Relaxed structures from a DFT study of B substituting for Si at the coincidence interface of Si-terminated CoSi2(111) with Si-terminated 3C-SiC(111)

They can include metastable forms and reference structures, such as a clean host or a free molecule. Learned potentials proposed many of the starting structures, and made any amorphous part.

A periodic cell (BC52Co36Si123), relaxed in r2SCAN with the first 53 atoms held:
212
Lattice="11.2757 0 0 -5.6379 9.765 0 0 0 22.6216" pbc="T T T"
Co 0.56 2.131 0.224
Co 3.724 2.077 0.18
Co 7.621 2.184 0.18
Co 5.58 5.506 0.18
Co -4.067 8.218 0.224
Co 3.518 9.182 0.224
Co -1.726 5.23 0.847
Co 1.977 5.653 0.847
Co -0.24 8.648 0.847
Si 2.005 0.775 1.145
Si 9.608 1.346 1.145
Si 5.312 7.645 1.145
Si 5.624 1.184 1.162
Si 0.259 4.25 1.183
Si 3.857 4.306 1.162
Si 7.444 4.276 1.162
Si -2.081 7.419 1.183
Si 1.834 7.861 1.183
Si 0.004 0 19.827
Si 6.062 1.487 19.945
Si 0.769 2.977 19.949
Si 3.901 3.776 19.945
Si 6.963 4.503 19.945
Si -3.438 7.615 19.949
Si 2.681 8.939 19.949
Si 2.999 0.852 20.002
Si 9.044 2.169 20.002
Si -1.332 5.279 19.962
Si 1.738 5.97 19.962
Si 4.882 6.745 20.002
Si -0.395 8.283 19.962
C -0.994 3.494 20.524
C 2.13 4.197 20.493
C -3.062 5.826 20.493
C 3.115 7.154 20.524
C -2.11 8.883 20.524
C 0.944 9.508 20.493
C 9.593 0.386 20.564
C 1.181 1.268 20.564
C 4.352 2.074 20.629
C 7.309 2.729 20.629
C 5.264 4.963 20.629
C 0.004 6.51 20.604
C 6.151 8.112 20.564
Si 5.642 3.255 22.177
Si 0.004 0 22.281
Si 2.08 3.745 22.298
Si -3.429 6.095 22.298
Si 1.361 9.69 22.298
Si -1.45 3.329 22.35
Si 3.486 6.842 22.35
Si -2.024 9.36 22.35
Si 0.004 6.51 22.529
Si 0.158 2.137 2.624
Si 3.746 2.141 2.614
Si 7.551 2.172 2.616
Si 5.62 5.452 2.616
Si -3.864 8.56 2.624
Si 3.708 8.832 2.625
Si 1.866 5.364 2.995
Si -1.93 5.462 2.995
Si 0.054 8.701 2.995
Co 1.931 0.966 3.414
Co 5.668 1.124 3.438
Co 9.476 1.189 3.42
Co 3.777 4.295 3.438
Co 7.466 4.343 3.441
Co 5.509 7.612 3.413
Co -0.045 4.298 3.458
Co -1.895 7.648 3.46
Co 1.932 7.58 3.455
Si 0.001 0 4.307
Si 3.788 0.029 4.325
Si 7.588 0.059 4.266
Si 1.893 3.163 4.261
Si 5.636 3.253 4.254
Si 9.352 3.268 4.332
Si -0.001 6.508 4.315
Si 3.766 6.47 4.322
Si 7.426 6.542 4.26
Si 1.868 1.05 5.771
Si 5.628 1.074 5.773
Si 9.433 1.093 5.783
Si 0.006 4.335 5.781
Si 7.526 4.339 5.776
Si 3.75 4.354 5.775
Si -1.891 7.59 5.778
Si 1.879 7.605 5.778
Si 5.611 7.623 5.77
Co 1.869 3.256 6.549
Co 5.635 3.253 6.524
Co -3.76 6.518 6.548
Co -1.846 3.268 6.609
Co -0.001 6.513 6.569
Co 3.734 6.54 6.597
Co -1.894 9.728 6.598
Co 1.878 9.757 6.556
Co -5.631 9.763 6.676
Si 3.758 2.155 7.241
Si 7.527 2.178 7.25
Si 5.627 5.429 7.239
Si 0.026 2.167 7.429
Si -1.875 5.435 7.365
Si 1.875 5.436 7.375
Si -3.773 8.648 7.424
Si -0.012 8.672 7.373
Si 3.75 8.711 7.424
Si 5.627 3.246 8.801
Si 1.913 3.311 8.834
Si -3.688 6.462 8.843
Si -0.035 6.527 8.827
Si 1.799 9.758 8.839
Si -1.801 3.279 8.881
Si 3.718 6.593 8.87
Si -1.943 9.621 8.882
Si -5.616 9.75 8.997
Co 5.614 5.448 9.446
Co 3.743 2.098 9.451
Co 7.539 2.176 9.468
Co -1.809 5.481 9.775
Co 1.869 5.525 9.769
Co -0.173 8.563 9.828
Co 0.177 2.192 9.88
Co -3.718 8.44 9.926
Co 3.66 8.821 9.864
B -1.899 7.539 9.984
Si 7.472 4.351 10.15
Si 5.654 1.09 10.164
Si 3.779 4.278 10.155
Si 0.048 4.379 10.222
Si 1.802 7.671 10.225
Si 2.02 0.943 10.29
Si 9.417 1.274 10.29
Si 5.505 7.52 10.293
Si -0.379 8.296 12.228
Si 0.766 2.95 12.337
Si -1.344 5.295 12.277
Si 1.737 5.943 12.274
Si -3.462 7.643 12.262
Si 6.964 4.506 12.448
Si 2.696 8.948 12.351
Si 3.016 0.796 12.454
Si 6.07 1.484 12.455
Si 9.085 2.203 12.467
Si 3.905 3.773 12.452
Si 4.838 6.767 12.468
Si -5.629 9.762 12.659
C 0.005 6.515 12.921
C -0.927 3.513 13.011
C 2.128 4.203 12.989
C -3.052 5.836 12.965
C 3.067 7.199 13.009
C -2.122 8.808 12.976
C 0.937 9.496 12.995
C 9.555 0.467 13.111
C 1.278 1.262 13.11
C 4.334 2.023 13.06
C 7.365 2.737 13.062
C 5.233 5.008 13.062
C 6.106 8.035 13.113
Si 0.005 6.514 14.838
Si 4.337 2.011 14.95
Si -0.888 3.519 14.905
Si 2.148 4.25 14.902
Si -3.024 5.791 14.885
Si 3.042 7.233 14.906
Si -2.139 8.775 14.88
Si 0.89 9.496 14.899
Si 9.538 0.481 14.992
Si 1.296 1.268 14.99
Si 7.373 2.746 14.951
Si 5.221 5.009 14.951
Si 6.098 8.016 14.986
C 4.785 0.253 15.536
C 8.668 4.019 15.537
C 0.422 4.767 15.512
C 3.472 5.495 15.543
C -1.715 7.024 15.505
C 1.309 7.744 15.514
C -3.87 9.279 15.549
C 7.802 0.987 15.565
C -0.453 1.767 15.554
C 2.599 2.52 15.564
C 5.643 3.255 15.563
C 6.53 6.261 15.561
C 4.343 8.484 15.556
Si 4.764 0.253 17.443
Si -0.458 1.762 17.433
Si 5.643 3.255 17.446
Si 8.679 3.999 17.445
Si 0.422 4.766 17.418
Si 3.482 5.515 17.448
Si -1.716 7.023 17.414
Si 1.307 7.744 17.419
Si 4.349 8.483 17.434
Si -3.874 9.285 17.43
Si 7.798 0.969 17.455
Si 2.585 2.532 17.455
Si 6.546 6.265 17.453
C 0.006 0 17.975
C 0.828 3.014 18.048
C -3.435 7.546 18.047
C 2.621 8.972 18.049
C 3.026 0.797 18.081
C 6.058 1.499 18.061
C 9.079 2.22 18.081
C 3.914 3.772 18.062
C 6.954 4.494 18.061
C -1.302 5.27 18.055
C 1.733 6 18.057
C 4.823 6.75 18.081
C -0.418 8.262 18.055

A periodic cell (BC52Co36Si123), relaxed in r2SCAN with the first 53 atoms held:
212
Lattice="11.2757 0 0 -5.6379 9.765 0 0 0 22.6216" pbc="T T T"
Co 0.56 2.131 0.224
Co 3.724 2.077 0.18
Co 7.621 2.184 0.18
Co 5.58 5.506 0.18
Co -4.067 8.218 0.224
Co 3.518 9.182 0.224
Co -1.726 5.23 0.847
Co 1.977 5.653 0.847
Co -0.24 8.648 0.847
Si 2.005 0.775 1.145
Si 9.608 1.346 1.145
Si 5.312 7.645 1.145
Si 5.624 1.184 1.162
Si 0.259 4.25 1.183
Si 3.857 4.306 1.162
Si 7.444 4.276 1.162
Si -2.081 7.419 1.183
Si 1.834 7.861 1.183
Si 0.004 0 19.827
Si 6.062 1.487 19.945
Si 0.769 2.977 19.949
Si 3.901 3.776 19.945
Si 6.963 4.503 19.945
Si -3.438 7.615 19.949
Si 2.681 8.939 19.949
Si 2.999 0.852 20.002
Si 9.044 2.169 20.002
Si -1.332 5.279 19.962
Si 1.738 5.97 19.962
Si 4.882 6.745 20.002
Si -0.395 8.283 19.962
C -0.994 3.494 20.524
C 2.13 4.197 20.493
C -3.062 5.826 20.493
C 3.115 7.154 20.524
C -2.11 8.883 20.524
C 0.944 9.508 20.493
C 9.593 0.386 20.564
C 1.181 1.268 20.564
C 4.352 2.074 20.629
C 7.309 2.729 20.629
C 5.264 4.963 20.629
C 0.004 6.51 20.604
C 6.151 8.112 20.564
Si 5.642 3.255 22.177
Si 0.004 0 22.281
Si 2.08 3.745 22.298
Si -3.429 6.095 22.298
Si 1.361 9.69 22.298
Si -1.45 3.329 22.35
Si 3.486 6.842 22.35
Si -2.024 9.36 22.35
Si 0.004 6.51 22.529
Si 0.163 2.135 2.629
Si 3.753 2.132 2.614
Si 7.554 2.163 2.614
Si 5.63 5.44 2.616
Si -3.85 8.552 2.631
Si 3.716 8.825 2.626
Si 1.898 5.345 2.998
Si -1.904 5.425 3.003
Si 0.072 8.682 2.996
Co 1.934 0.959 3.411
Co 5.673 1.107 3.438
Co 9.478 1.179 3.414
Co 7.476 4.326 3.445
Co -1.875 7.619 3.448
Co 5.519 7.599 3.413
Co -0.006 4.283 3.488
Co 3.805 4.272 3.453
Co 1.951 7.567 3.46
Si 3.79 0.006 4.307
Si 7.596 0.047 4.271
Si 1.922 3.145 4.289
Si 5.657 3.229 4.287
Si 9.375 3.253 4.336
Si 3.782 6.445 4.326
Si 0.022 6.491 4.329
Si 7.442 6.522 4.254
Si 5.641 9.754 4.296
Si 1.874 1.029 5.767
Si 5.627 1.053 5.772
Si 9.433 1.081 5.775
Si 0.049 4.311 5.816
Si 3.782 4.319 5.791
Si 7.543 4.301 5.784
Si -1.877 7.561 5.767
Si 1.897 7.602 5.789
Si 5.619 7.602 5.768
Co -3.742 6.485 6.54
Co 7.519 -0.001 6.567
Co -1.819 3.245 6.612
Co 1.928 3.213 6.601
Co 5.66 3.212 6.571
Co 0.022 6.508 6.592
Co 3.746 6.519 6.596
Co -1.904 9.7 6.571
Co 5.633 9.75 6.652
Si 5.641 5.402 7.228
Si 3.81 2.095 7.333
Si 7.566 2.166 7.313
Si 0.058 2.145 7.431
Si -1.849 5.409 7.371
Si 1.896 5.399 7.382
Si -3.797 8.619 7.394
Si 0.001 8.683 7.37
Si 3.735 8.7 7.435
Si 7.549 6.415 8.82
Si 0.012 6.534 8.846
Si -1.975 9.599 8.806
Si 7.384 0.043 8.876
Si -1.764 3.233 8.881
Si 2.015 3.201 8.885
Si 5.69 3.153 8.862
Si 3.721 6.567 8.86
Si 5.63 9.728 8.964
Co 5.612 5.384 9.427
Co 3.949 1.906 9.608
Co 7.593 2.159 9.567
Co -1.766 5.38 9.786
Co 1.892 5.499 9.767
Co -3.859 8.475 9.842
Co -0.117 8.734 9.799
Co 0.221 2.156 9.885
Co 3.64 8.812 9.86
B 5.876 1.387 10.185
Si 3.81 4.22 10.165
Si 0.105 4.324 10.195
Si 7.496 4.347 10.165
Si -1.909 7.517 10.224
Si 1.796 7.663 10.205
Si 2.042 0.926 10.287
Si 9.473 1.246 10.31
Si 5.451 7.466 10.283
Si 6.07 1.499 12.286
Si 0.769 2.958 12.341
Si -1.359 5.296 12.265
Si 1.741 5.951 12.274
Si -3.465 7.634 12.336
Si -0.381 8.299 12.275
Si 2.702 8.955 12.322
Si 3.022 0.807 12.453
Si 9.077 2.212 12.463
Si 3.904 3.776 12.453
Si 6.959 4.512 12.452
Si 4.827 6.771 12.464
Si 0.001 0.017 12.637
C 0.001 6.513 12.921
C 0.935 9.524 12.941
C 4.353 2.022 13.025
C 7.354 2.737 13.039
C -0.928 3.52 13.004
C 2.128 4.211 12.991
C -3.056 5.833 12.992
C 3.062 7.21 13.007
C -2.13 8.821 13.007
C 9.549 0.475 13.109
C 1.28 1.268 13.106
C 5.228 5.015 13.062
C 6.095 8.05 13.103
Si 0.003 6.516 14.842
Si 4.348 2.013 14.924
Si 7.366 2.747 14.929
Si -0.89 3.524 14.901
Si 2.148 4.255 14.902
Si 5.218 5.015 14.949
Si -3.027 5.79 14.901
Si 3.039 7.241 14.901
Si -2.142 8.784 14.902
Si 0.888 9.514 14.87
Si 9.537 0.487 14.986
Si 1.296 1.273 14.986
Si 6.094 8.024 14.986
C 4.789 0.26 15.53
C -0.453 1.772 15.55
C 8.664 4.017 15.534
C 0.42 4.77 15.511
C 3.47 5.503 15.541
C -1.717 7.027 15.511
C 1.304 7.757 15.498
C 7.8 0.992 15.553
C 2.605 2.522 15.552
C 5.642 3.259 15.555
C 6.526 6.268 15.561
C 4.341 8.49 15.552
C -3.874 9.284 15.553
Si 4.767 0.258 17.44
Si 7.796 0.972 17.448
Si -0.458 1.765 17.43
Si 2.588 2.534 17.448
Si 5.642 3.257 17.44
Si 8.677 3.998 17.442
Si 0.421 4.768 17.418
Si 3.481 5.519 17.447
Si -1.716 7.024 17.418
Si 1.305 7.752 17.412
Si 4.348 8.487 17.432
Si -3.877 9.289 17.433
Si 6.543 6.269 17.453
C 0.004 0.003 17.975
C 0.83 3.016 18.045
C -3.436 7.548 18.048
C 2.62 8.976 18.045
C 3.027 0.799 18.078
C 6.059 1.502 18.058
C 9.078 2.221 18.078
C 3.914 3.775 18.059
C 6.953 4.497 18.059
C -1.304 5.271 18.055
C 1.731 6.005 18.053
C 4.821 6.753 18.081
C -0.418 8.266 18.054

A periodic cell (BC52Co36Si123), relaxed in r2SCAN with the first 53 atoms held:
212
Lattice="11.2757 0 0 -5.6379 9.765 0 0 0 22.6216" pbc="T T T"
Co 0.56 2.131 0.224
Co 3.724 2.077 0.18
Co 7.621 2.184 0.18
Co 5.58 5.506 0.18
Co -4.067 8.218 0.224
Co 3.518 9.182 0.224
Co -1.726 5.23 0.847
Co 1.977 5.653 0.847
Co -0.24 8.648 0.847
Si 2.005 0.775 1.145
Si 9.608 1.346 1.145
Si 5.312 7.645 1.145
Si 5.624 1.184 1.162
Si 0.259 4.25 1.183
Si 3.857 4.306 1.162
Si 7.444 4.276 1.162
Si -2.081 7.419 1.183
Si 1.834 7.861 1.183
Si 0.004 0 19.827
Si 6.062 1.487 19.945
Si 0.769 2.977 19.949
Si 3.901 3.776 19.945
Si 6.963 4.503 19.945
Si -3.438 7.615 19.949
Si 2.681 8.939 19.949
Si 2.999 0.852 20.002
Si 9.044 2.169 20.002
Si -1.332 5.279 19.962
Si 1.738 5.97 19.962
Si 4.882 6.745 20.002
Si -0.395 8.283 19.962
C -0.994 3.494 20.524
C 2.13 4.197 20.493
C -3.062 5.826 20.493
C 3.115 7.154 20.524
C -2.11 8.883 20.524
C 0.944 9.508 20.493
C 9.593 0.386 20.564
C 1.181 1.268 20.564
C 4.352 2.074 20.629
C 7.309 2.729 20.629
C 5.264 4.963 20.629
C 0.004 6.51 20.604
C 6.151 8.112 20.564
Si 5.642 3.255 22.177
Si 0.004 0 22.281
Si 2.08 3.745 22.298
Si -3.429 6.095 22.298
Si 1.361 9.69 22.298
Si -1.45 3.329 22.35
Si 3.486 6.842 22.35
Si -2.024 9.36 22.35
Si 0.004 6.51 22.529
Si 0.159 2.14 2.627
Si 3.749 2.142 2.614
Si 7.552 2.172 2.615
Si 5.624 5.45 2.615
Si -3.858 8.56 2.627
Si 3.71 8.828 2.629
Si 1.873 5.366 2.997
Si -1.921 5.462 2.997
Si 0.058 8.701 2.997
Co 1.935 0.967 3.414
Co 5.67 1.125 3.438
Co 9.476 1.188 3.414
Co 3.782 4.295 3.438
Co 7.472 4.344 3.438
Co 5.514 7.609 3.414
Co -0.035 4.303 3.462
Co -1.888 7.646 3.461
Co 1.931 7.579 3.461
Si 0.003 -0.001 4.299
Si 3.794 0.027 4.327
Si 7.59 0.058 4.262
Si 1.899 3.164 4.263
Si 5.641 3.255 4.257
Si 9.36 3.268 4.326
Si 0.003 6.509 4.341
Si 3.769 6.47 4.325
Si 7.434 6.541 4.262
Si 1.875 1.051 5.77
Si 5.634 1.069 5.777
Si 9.434 1.095 5.771
Si 0.013 4.34 5.787
Si 7.541 4.342 5.779
Si 3.753 4.356 5.778
Si -1.879 7.587 5.786
Si 1.878 7.603 5.786
Si 5.617 7.619 5.771
Co 1.876 3.26 6.549
Co 5.643 3.255 6.524
Co -3.745 6.515 6.548
Co 1.883 9.755 6.548
Co -1.836 3.268 6.598
Co 0.004 6.51 6.621
Co 3.733 6.537 6.597
Co -1.883 9.725 6.598
Co 0.005 0 6.656
Si 3.767 2.157 7.241
Si 7.534 2.178 7.242
Si 5.631 5.43 7.241
Si 0.036 2.162 7.417
Si -1.825 5.447 7.417
Si 1.841 5.456 7.417
Si 0 8.626 7.418
Si -3.775 8.657 7.417
Si 3.755 8.71 7.416
B 0.005 6.513 8.696
Si 7.456 0.006 8.821
Si 1.919 3.31 8.822
Si 5.641 3.256 8.802
Si 7.55 6.452 8.821
Si -1.784 3.257 8.859
Si 3.715 6.589 8.859
Si -1.92 9.686 8.859
Si 0.004 0 8.971
Co 3.757 2.133 9.459
Co 7.556 2.185 9.459
Co 5.613 5.449 9.458
Co -1.755 5.406 9.756
Co 1.839 5.54 9.755
Co -0.073 8.587 9.755
Co 0.188 2.188 9.877
Co -3.831 8.511 9.879
Co 3.654 8.831 9.877
Si 5.671 1.102 10.149
Si 3.762 4.307 10.149
Si 7.493 4.357 10.149
Si 0.083 4.367 10.17
Si -1.89 7.514 10.169
Si 1.82 7.65 10.17
Si 2.035 0.968 10.29
Si 9.426 1.275 10.29
Si 5.465 7.523 10.289
Si 0.765 2.946 12.323
Si -1.353 5.299 12.259
Si 1.732 5.942 12.259
Si -3.464 7.635 12.322
Si -0.368 8.292 12.259
Si 2.711 8.952 12.322
Si 6.064 1.488 12.446
Si 3.899 3.774 12.446
Si 6.962 4.506 12.446
Si 3.011 0.802 12.461
Si 9.082 2.204 12.461
Si 4.832 6.761 12.461
Si 0.004 0.001 12.634
C 0.004 6.511 12.923
C -0.928 3.518 12.997
C 2.122 4.204 12.982
C -3.053 5.83 12.982
C 3.061 7.2 12.997
C -2.122 8.814 12.997
C 0.942 9.499 12.982
C 9.554 0.47 13.109
C 1.273 1.261 13.109
C 4.332 2.025 13.059
C 7.362 2.737 13.059
C 5.231 5.005 13.059
C 6.098 8.037 13.109
Si 0.004 6.511 14.841
Si 4.335 2.013 14.949
Si 7.371 2.746 14.949
Si -0.888 3.521 14.897
Si 2.145 4.249 14.896
Si 5.218 5.009 14.949
Si -3.025 5.787 14.896
Si 3.039 7.233 14.896
Si -2.139 8.778 14.897
Si 0.891 9.496 14.896
Si 9.538 0.483 14.987
Si 1.292 1.268 14.987
Si 6.095 8.016 14.987
C 4.787 0.255 15.537
C 8.668 4.016 15.537
C 0.42 4.766 15.51
C 3.47 5.496 15.537
C -1.716 7.023 15.51
C 1.307 7.744 15.51
C 7.802 0.986 15.561
C -0.455 1.769 15.55
C 2.596 2.52 15.562
C 5.642 3.256 15.562
C 6.527 6.261 15.561
C 4.34 8.484 15.55
C -3.873 9.279 15.55
Si 4.765 0.254 17.445
Si -0.459 1.763 17.431
Si 5.642 3.256 17.446
Si 8.679 3.997 17.445
Si 0.421 4.766 17.418
Si 3.481 5.515 17.445
Si -1.716 7.022 17.417
Si 1.307 7.744 17.417
Si 4.347 8.483 17.431
Si -3.876 9.286 17.431
Si 7.797 0.969 17.453
Si 2.584 2.532 17.453
Si 6.544 6.266 17.453
C 0.004 0 17.974
C 0.827 3.014 18.047
C -3.436 7.546 18.047
C 2.62 8.972 18.047
C 3.026 0.797 18.08
C 6.059 1.5 18.06
C 9.079 2.219 18.08
C 3.913 3.773 18.06
C 6.954 4.495 18.06
C -1.303 5.269 18.055
C 1.732 6 18.055
C 4.821 6.75 18.08
C -0.418 8.263 18.055

A periodic cell (BC52Co36Si123), relaxed in r2SCAN with the first 53 atoms held:
212
Lattice="11.2757 0 0 -5.6379 9.765 0 0 0 22.6216" pbc="T T T"
Co 0.56 2.131 0.224
Co 3.724 2.077 0.18
Co 7.621 2.184 0.18
Co 5.58 5.506 0.18
Co -4.067 8.218 0.224
Co 3.518 9.182 0.224
Co -1.726 5.23 0.847
Co 1.977 5.653 0.847
Co -0.24 8.648 0.847
Si 2.005 0.775 1.145
Si 9.608 1.346 1.145
Si 5.312 7.645 1.145
Si 5.624 1.184 1.162
Si 0.259 4.25 1.183
Si 3.857 4.306 1.162
Si 7.444 4.276 1.162
Si -2.081 7.419 1.183
Si 1.834 7.861 1.183
Si 0.004 0 19.827
Si 6.062 1.487 19.945
Si 0.769 2.977 19.949
Si 3.901 3.776 19.945
Si 6.963 4.503 19.945
Si -3.438 7.615 19.949
Si 2.681 8.939 19.949
Si 2.999 0.852 20.002
Si 9.044 2.169 20.002
Si -1.332 5.279 19.962
Si 1.738 5.97 19.962
Si 4.882 6.745 20.002
Si -0.395 8.283 19.962
C -0.994 3.494 20.524
C 2.13 4.197 20.493
C -3.062 5.826 20.493
C 3.115 7.154 20.524
C -2.11 8.883 20.524
C 0.944 9.508 20.493
C 9.593 0.386 20.564
C 1.181 1.268 20.564
C 4.352 2.074 20.629
C 7.309 2.729 20.629
C 5.264 4.963 20.629
C 0.004 6.51 20.604
C 6.151 8.112 20.564
Si 5.642 3.255 22.177
Si 0.004 0 22.281
Si 2.08 3.745 22.298
Si -3.429 6.095 22.298
Si 1.361 9.69 22.298
Si -1.45 3.329 22.35
Si 3.486 6.842 22.35
Si -2.024 9.36 22.35
Si 0.004 6.51 22.529
Si 0.04 2.24 2.65
Si 3.659 2.245 2.604
Si 7.465 2.27 2.608
Si 5.532 5.535 2.604
Si -3.948 8.631 2.621
Si 3.618 8.91 2.631
Si -2.081 5.572 2.977
Si 1.696 5.561 2.995
Si -0.11 8.9 2.99
Co 1.818 1.081 3.386
Co 9.362 1.292 3.411
Co -0.179 4.425 3.42
Co 3.611 4.455 3.383
Co 5.412 7.697 3.398
Co 5.571 1.319 3.455
Co 7.332 4.446 3.461
Co -2.014 7.756 3.478
Co 1.761 7.766 3.472
Si 11.165 0.11 4.232
Si 1.761 3.314 4.229
Si 3.685 0.18 4.253
Si 7.45 0.215 4.258
Si 5.466 3.44 4.307
Si 9.215 3.396 4.312
Si 3.616 6.643 4.291
Si -0.151 6.653 4.316
Si 7.3 6.655 4.281
Si 1.686 1.255 5.732
Si 3.584 4.557 5.748
Si 5.424 7.792 5.744
Si 5.458 1.324 5.759
Si 9.221 1.282 5.754
Si -0.166 4.514 5.765
Si 7.335 4.542 5.797
Si -2.067 7.772 5.781
Si 1.698 7.798 5.783
Co 3.584 0.194 6.48
Co 11.063 0.208 6.543
Co 1.723 3.453 6.515
Co 7.299 0.203 6.555
Co 5.433 3.5 6.608
Co 9.24 3.453 6.581
Co -0.178 6.692 6.575
Co 3.558 6.725 6.574
Co 7.316 6.738 6.584
Si 7.337 2.391 7.245
Si 3.575 2.377 7.301
Si -2.081 5.63 7.342
Si -3.989 8.915 7.322
Si -0.144 2.384 7.351
Si 1.699 5.634 7.38
Si 5.429 5.673 7.391
Si -0.209 8.852 7.35
Si 3.539 8.91 7.355
Si 3.507 0.186 8.603
Si 7.168 0.226 8.832
Si 10.962 0.305 8.826
Si 1.738 3.554 8.814
Si -0.218 6.717 8.845
Si 3.498 6.839 8.843
Si -1.98 3.462 8.854
Si 5.36 3.542 8.886
Si 7.259 6.831 8.874
Co 7.293 2.433 9.447
Co 3.453 2.268 9.617
Co -2.073 5.623 9.621
Co 0.067 2.379 9.742
Co 5.354 5.865 9.726
Co 3.365 9.001 9.717
Co -4.009 9.226 9.69
Co 1.702 5.723 9.797
Co -0.453 8.828 9.866
Si 5.48 1.327 10.245
Si 9.222 1.469 10.231
Si -0.175 4.562 10.23
Si 7.239 4.598 10.183
Si 1.54 7.88 10.216
Si 3.579 4.512 10.252
Si 5.363 8.072 10.269
Si -2.377 7.762 10.37
B 3.533 0.374 10.539
Si 1.775 5.901 12.25
Si 0.823 2.874 12.282
Si -0.345 8.252 12.34
Si 2.734 8.907 12.324
Si -1.244 5.176 12.408
Si 4.909 6.625 12.366
Si -5.506 9.581 12.388
Si 3.128 0.667 12.474
Si 6.117 1.451 12.504
Si 9.16 2.123 12.478
Si 3.909 3.682 12.478
Si 7.025 4.42 12.498
Si -3.307 7.445 12.537
C 3.132 7.137 12.946
C 9.66 0.364 13.031
C 1.363 1.15 12.976
C 2.144 4.153 12.995
C 0.058 6.464 12.964
C 0.979 9.455 13.018
C 4.376 1.95 13.108
C 7.438 2.665 13.089
C -0.849 3.411 13.051
C 5.274 4.899 13.073
C -2.947 5.673 13.096
C 6.202 7.877 13.088
C -2.046 8.72 13.141
Si 9.609 0.404 14.924
Si 1.342 1.195 14.902
Si -0.834 3.441 14.931
Si 2.173 4.197 14.898
Si 0.049 6.465 14.882
Si 3.095 7.177 14.866
Si 0.935 9.452 14.923
Si 4.372 1.96 14.98
Si 7.425 2.683 14.976
Si 5.257 4.944 14.961
Si -2.964 5.692 14.98
Si 6.15 7.931 14.958
Si -2.088 8.717 14.983
C -0.396 1.69 15.525
C 2.621 2.462 15.548
C 0.455 4.714 15.53
C 3.504 5.445 15.533
C 1.359 7.697 15.513
C 4.394 8.418 15.528
C -3.842 9.222 15.543
C 4.834 0.21 15.583
C 7.867 0.925 15.556
C 5.686 3.2 15.581
C 8.723 3.936 15.588
C 6.571 6.189 15.582
C -1.669 6.96 15.567
Si 7.835 0.932 17.45
Si -0.426 1.716 17.415
Si 2.599 2.496 17.443
Si 0.444 4.732 17.429
Si 3.502 5.484 17.442
Si 1.338 7.713 17.422
Si 4.375 8.447 17.416
Si -3.862 9.255 17.425
Si 4.794 0.228 17.468
Si 5.668 3.224 17.457
Si 8.709 3.951 17.474
Si 6.567 6.229 17.464
Si -1.688 6.986 17.45
C 0.845 2.981 18.046
C 2.648 8.942 18.047
C -5.615 9.731 17.975
C 3.042 0.77 18.082
C 6.089 1.473 18.068
C 9.11 2.181 18.086
C 3.928 3.743 18.058
C 6.977 4.463 18.073
C -1.28 5.237 18.074
C 1.752 5.972 18.059
C 4.84 6.72 18.082
C -3.417 7.521 18.053
C -0.391 8.236 18.068
